Relaxed structures from a DFT study of SiH2Cl2 adsorbed on a free sheet of graphene

They can include metastable forms and reference structures, such as a clean host or a free molecule. Learned potentials proposed many of the starting structures, and made any amorphous part.

A slab (C50Cl2H2Si), relaxed in r2SCAN+rVV10 with the first atom held:
55
Lattice="12.2736 0 0 -6.1368 10.6293 0 0 0 21" pbc="T T F"
C 0 0 5.001
C 2.455 0 5.008
C 4.91 0 5.006
C 7.364 0 4.992
C 9.818 0 4.992
C 0 1.417 4.998
C 2.455 1.417 5.008
C 4.91 1.417 5.007
C 7.364 1.417 4.996
C 9.819 1.417 4.993
C -1.227 2.126 4.993
C 1.227 2.126 5.005
C 3.682 2.126 5.009
C 6.137 2.126 5.004
C 8.591 2.126 4.995
C -1.227 3.543 4.992
C 1.227 3.543 5.005
C 3.682 3.543 5.01
C 6.137 3.543 5.007
C 8.592 3.543 4.996
C -2.455 4.252 4.993
C 0 4.252 5
C 2.455 4.252 5.009
C 4.91 4.252 5.01
C 7.364 4.251 5.004
C -2.455 5.668 5.002
C 0 5.669 5.004
C 2.455 5.669 5.008
C 4.91 5.669 5.01
C 7.364 5.669 5.007
C -3.682 6.377 5.006
C -1.227 6.377 5.004
C 1.227 6.378 5.006
C 3.682 6.378 5.009
C 6.137 6.377 5.009
C -3.682 7.794 5.009
C -1.227 7.795 5.006
C 1.227 7.795 5.003
C 3.682 7.795 5.004
C 6.137 7.795 5.008
C -4.909 8.503 5.008
C -2.455 8.503 5.008
C 0 8.503 5.004
C 2.455 8.504 4.999
C 4.909 8.503 5.004
C -4.909 9.921 5.007
C -2.454 9.921 5.009
C 0 9.921 5.001
C 2.454 9.92 4.99
C 4.909 9.921 4.998
H 11.159 0.627 7.713
Cl 8.391 0.266 8.41
Cl 10.033 3.182 8.411
Si 10.202 1.167 8.694
H 10.621 0.93 10.086

A slab (C50Cl2H2Si), relaxed in r2SCAN+rVV10 with the first atom held:
55
Lattice="12.2736 0 0 -6.1368 10.6293 0 0 0 21" pbc="T T F"
C 0 0 5.001
C 2.455 0 4.993
C 4.91 0 4.994
C 7.365 0 4.991
C 9.819 0 5.002
C 0 1.417 5.003
C 2.455 1.417 4.994
C 4.91 1.418 4.996
C 7.364 1.417 4.993
C 9.819 1.417 5.004
C -1.227 2.126 5.006
C 1.228 2.126 5.002
C 3.682 2.126 4.997
C 6.137 2.126 4.997
C 8.591 2.126 5.002
C -1.227 3.543 5.01
C 1.228 3.543 5.008
C 3.682 3.543 5.006
C 6.137 3.543 5.006
C 8.592 3.543 5.008
C -2.455 4.252 5.011
C 0 4.252 5.011
C 2.455 4.252 5.01
C 4.91 4.251 5.01
C 7.364 4.252 5.01
C -2.455 5.669 5.012
C 0 5.669 5.012
C 2.455 5.669 5.013
C 4.91 5.669 5.013
C 7.364 5.669 5.013
C -3.682 6.378 5.012
C -1.227 6.378 5.011
C 1.228 6.378 5.012
C 3.682 6.378 5.013
C 6.137 6.378 5.013
C -3.682 7.795 5.007
C -1.227 7.795 5.005
C 1.228 7.795 5.007
C 3.682 7.795 5.01
C 6.137 7.795 5.01
C -4.909 8.504 5.006
C -2.455 8.504 5.002
C 0 8.504 5.001
C 2.455 8.504 5.006
C 4.91 8.503 5.008
C -4.909 9.921 5
C -2.455 9.921 4.995
C 0.001 9.921 4.993
C 2.455 9.921 4.999
C 4.91 9.921 5.004
H -1.211 9.082 7.744
Cl 6.667 0.646 8.408
Cl 3.328 0.751 8.405
Si -1.176 10.195 8.708
H -1.191 9.735 10.107

A slab (C50Cl2H2Si), relaxed in r2SCAN+rVV10 with the first atom held:
55
Lattice="12.2736 0 0 -6.1368 10.6293 0 0 0 21" pbc="T T F"
C 0 0 5.001
C 2.454 0 5.008
C 4.909 0 5.014
C 7.364 0 5.011
C 9.819 0 5.005
C 0 1.417 4.994
C 2.454 1.417 5.003
C 4.909 1.417 5.012
C 7.365 1.417 5.006
C 9.819 1.417 4.996
C -1.227 2.125 4.994
C 1.227 2.126 4.993
C 3.682 2.126 5.008
C 6.137 2.126 5.009
C 8.592 2.126 4.995
C -1.227 3.542 4.994
C 1.228 3.542 4.993
C 3.682 3.543 5.008
C 6.137 3.543 5.009
C 8.591 3.542 4.995
C -2.455 4.251 4.996
C 0 4.251 4.995
C 2.454 4.251 5.003
C 4.909 4.251 5.011
C 7.364 4.251 5.004
C -2.455 5.668 5.003
C 0 5.668 5.003
C 2.455 5.668 5.01
C 4.909 5.668 5.013
C 7.364 5.668 5.01
C -3.682 6.377 5.009
C -1.227 6.377 5.007
C 1.227 6.377 5.01
C 3.682 6.377 5.014
C 6.137 6.377 5.013
C -3.682 7.794 5.012
C -1.227 7.794 5.013
C 1.228 7.794 5.014
C 3.682 7.794 5.014
C 6.137 7.794 5.013
C -4.91 8.503 5.012
C -2.455 8.503 5.014
C 0 8.503 5.015
C 2.455 8.503 5.014
C 4.909 8.503 5.012
C -4.909 9.92 5.007
C -2.455 9.92 5.013
C 0 9.92 5.015
C 2.455 9.92 5.011
C 4.91 9.921 5.007
H -1.248 5.085 7.741
Cl 9.375 2.82 8.396
Cl 0.446 2.856 8.403
Si -1.239 3.969 8.703
H -1.246 4.428 10.103
